Relaxed structures: Pm-3m ScPt(110) on R-3 CaSnF6(01-12)

6 cells of ScPt(110) on 3 of CaSnF6(01-12), with [1-11] along [01-1-1]; the film is strained by +3.6% and −3.4% in the plane and +0.4% along its normal. The learned potential PET-MAD placed the film on the substrate, for up to three pairs of terminations. DFT then relaxed up to 6 Å on each side of the interface, with the rest of the substrate held and the rest of the film rigid, and the same atoms of each slab alone.

The interface (15 Ca, 90 F, 30 Pt, 30 Sc and 15 Sn atoms), relaxed in r2SCAN+rVV10:
180
Lattice="0 5.8886 0 -15.5289 0 0 0 0 43.2" pbc="T T F"
F -12.015 5.85 6.604
F -6.839 5.85 6.604
F -1.663 5.85 6.604
F -13.766 3.859 7.721
F -8.59 3.859 7.721
F -3.414 3.859 7.721
F -14.498 0.696 7.785
F -9.321 0.696 7.785
F -4.145 0.696 7.785
Sn -12.88 5.557 8.292
Sn -7.704 5.557 8.292
Sn -2.528 5.557 8.292
Ca -15.464 2.577 8.408
Ca -10.288 2.577 8.408
Ca -5.112 2.577 8.408
F -12.09 1.381 8.948
F -6.913 1.381 8.948
F -1.737 1.381 8.948
F -11.345 4.454 8.913
F -6.168 4.454 8.913
F -0.992 4.454 8.913
F -13.644 5.275 10.102
F -8.467 5.275 10.102
F -3.291 5.275 10.102
F -14.715 2.3 10.459
F -9.539 2.3 10.459
F -4.363 2.3 10.459
F -11.152 0.304 11.642
F -5.976 0.304 11.642
F -0.799 0.304 11.642
F -11.938 3.021 11.65
F -6.762 3.021 11.65
F -1.585 3.021 11.65
Sn -10.353 2.008 12.235
Sn -5.176 2.008 12.235
Sn 0 2.008 12.235
Ca -12.941 4.952 12.235
Ca -7.764 4.952 12.235
Ca -2.588 4.952 12.235
F -13.934 0.998 12.824
F -8.758 0.998 12.824
F -3.581 0.998 12.824
F -14.728 3.715 12.83
F -9.552 3.715 12.83
F -4.375 3.715 12.83
F -11.147 1.703 14.02
F -5.97 1.703 14.02
F -0.794 1.703 14.02
F -12.147 4.588 14.312
F -6.971 4.588 14.312
F -1.794 4.588 14.312
F -13.742 2.576 15.502
F -8.566 2.576 15.502
F -3.389 2.576 15.502
F -14.536 5.292 15.508
F -9.36 5.292 15.508
F -4.183 5.292 15.508
Ca -10.353 1.338 16.097
Ca -5.176 1.338 16.097
Ca 0 1.338 16.097
Sn -12.941 4.283 16.097
Sn -7.764 4.283 16.097
Sn -2.588 4.283 16.097
F -12.14 0.101 16.693
F -6.963 0.101 16.693
F -1.787 0.101 16.693
F -11.346 3.274 16.687
F -6.169 3.274 16.687
F -0.993 3.274 16.687
F -13.735 3.978 17.883
F -8.558 3.978 17.883
F -3.382 3.978 17.883
F -14.735 0.974 18.175
F -9.559 0.974 18.175
F -4.382 0.974 18.175
F -11.948 1.678 19.37
F -6.771 1.678 19.37
F -1.595 1.678 19.37
F -11.154 4.851 19.365
F -5.978 4.851 19.365
F -0.801 4.851 19.365
Sn -10.353 0.669 19.96
Sn -5.176 0.669 19.96
Sn 0 0.669 19.96
Ca -12.941 3.614 19.96
Ca -7.764 3.614 19.96
Ca -2.588 3.614 19.96
F -14.8 2.424 20.468
F -13.899 5.594 20.454
F -4.267 2.299 20.592
F -9.522 2.357 20.553
F -8.782 5.515 20.568
F -3.643 5.475 20.721
F -0.965 0.298 21.62
F -5.941 0.318 21.725
F -11.068 0.387 21.783
F -6.869 3.1 21.944
F -12.263 3.373 22.078
F -14.832 4.102 22.896
F -14.389 1.274 23.008
F -8.424 0.997 23.217
F -4.567 3.495 23.249
Ca -4.201 5.721 23.16
F -2.645 1.426 23.419
F -2.241 4.46 23.54
F -8.906 3.675 23.585
Ca -10.17 5.499 23.687
Sn -7.28 2.516 23.77
Sn -13.429 2.924 23.793
Ca -0.474 5.876 23.887
F -5.759 1.324 24.112
Sn -3.251 2.964 24.842
F -6.55 3.971 24.946
F -11.897 5.012 24.982
F -4.278 5.192 25.272
F -14.792 4.706 25.427
F -10.113 0.721 25.641
F -0.042 2.111 25.605
F -7.853 2.067 25.659
F -1.994 0.334 25.8
Sc -11.567 5.464 26.933
Sc -14.366 3.587 27.021
Sc -6.525 3.521 27.075
Sc -1.118 1.452 27.239
Sc -3.782 5.563 27.155
Sc -9.11 1.522 27.261
Pt -3.934 2.523 27.495
Pt -11.733 2.633 27.61
Pt -6.438 0.418 27.672
Pt -14.011 0.608 27.709
Pt -9.09 4.396 27.68
Pt -1.396 4.201 27.753
Pt -10.314 0.53 29.636
Pt -2.556 0.496 29.62
Sc -5.155 1.49 29.644
Pt -7.731 2.48 29.633
Pt -5.139 4.411 29.567
Pt -12.898 4.524 29.623
Sc -12.883 1.551 29.719
Pt -15.467 2.482 29.68
Sc -2.608 3.381 29.747
Sc -10.36 3.463 29.699
Sc -15.48 5.392 29.657
Sc -7.73 5.391 29.703
Pt -14.189 0.476 31.974
Pt -6.425 0.476 31.974
Sc -9.013 1.458 31.974
Sc -1.248 1.458 31.974
Pt -11.601 2.439 31.974
Pt -3.836 2.439 31.974
Sc -14.189 3.42 31.974
Sc -6.425 3.42 31.974
Pt -9.013 4.402 31.974
Pt -1.248 4.402 31.974
Sc -11.601 5.383 31.974
Sc -3.836 5.383 31.974
Pt -10.299 0.47 34.322
Pt -2.534 0.47 34.322
Sc -12.89 1.451 34.27
Sc -5.125 1.451 34.27
Pt -15.475 2.433 34.322
Pt -7.711 2.433 34.322
Sc -10.302 3.414 34.27
Sc -2.537 3.414 34.27
Pt -12.887 4.396 34.322
Pt -5.123 4.396 34.322
Sc -15.478 5.376 34.27
Sc -7.713 5.376 34.27
Pt -14.18 0.466 36.376
Pt -6.415 0.466 36.376
Pt -11.592 2.428 36.376
Pt -3.827 2.428 36.376
Pt -9.003 4.391 36.376
Pt -1.239 4.391 36.376
Sc -9.004 1.452 36.608
Sc -1.24 1.452 36.608
Sc -14.18 3.415 36.608
Sc -6.416 3.415 36.608
Sc -11.592 5.377 36.608
Sc -3.828 5.377 36.608

The strained slab of Pm-3m ScPt(110) alone (30 Pt and 30 Sc atoms), relaxed in r2SCAN+rVV10:
60
Lattice="0 5.8886 0 -15.5289 0 0 0 0 22.4" pbc="T T F"
Sc -9.014 1.426 6.566
Sc -1.249 1.426 6.566
Sc -14.19 3.389 6.566
Sc -6.426 3.389 6.566
Sc -11.602 5.352 6.566
Sc -3.837 5.352 6.566
Pt -14.192 0.443 6.798
Pt -6.428 0.443 6.798
Pt -11.604 2.406 6.798
Pt -3.84 2.406 6.798
Pt -9.016 4.369 6.798
Pt -1.252 4.369 6.798
Pt -10.308 0.442 8.85
Pt -2.543 0.442 8.85
Sc -12.896 1.425 8.904
Sc -5.131 1.425 8.904
Pt -15.484 2.405 8.85
Pt -7.72 2.405 8.85
Sc -10.308 3.388 8.904
Sc -2.543 3.388 8.904
Pt -12.896 4.368 8.85
Pt -5.131 4.368 8.85
Sc -15.484 5.351 8.904
Sc -7.72 5.351 8.904
Pt -14.195 0.451 11.201
Pt -6.431 0.451 11.201
Sc -9.019 1.432 11.201
Sc -1.254 1.432 11.201
Pt -11.607 2.414 11.201
Pt -3.842 2.414 11.201
Sc -14.195 3.395 11.201
Sc -6.431 3.395 11.201
Pt -9.019 4.376 11.201
Pt -1.254 4.376 11.201
Sc -11.607 5.358 11.201
Sc -3.842 5.358 11.201
Pt -10.305 0.445 13.548
Pt -2.541 0.445 13.548
Sc -12.896 1.425 13.497
Sc -5.131 1.425 13.497
Pt -15.481 2.408 13.548
Pt -7.717 2.408 13.548
Sc -10.308 3.388 13.497
Sc -2.543 3.388 13.497
Pt -12.893 4.371 13.548
Pt -5.129 4.371 13.548
Sc -15.484 5.351 13.497
Sc -7.72 5.351 13.497
Pt -14.186 0.44 15.603
Pt -6.421 0.44 15.603
Pt -11.598 2.403 15.603
Pt -3.833 2.403 15.603
Pt -9.01 4.366 15.603
Pt -1.245 4.366 15.603
Sc -9.01 1.426 15.834
Sc -1.246 1.426 15.834
Sc -14.187 3.389 15.834
Sc -6.422 3.389 15.834
Sc -11.598 5.352 15.834
Sc -3.834 5.352 15.834
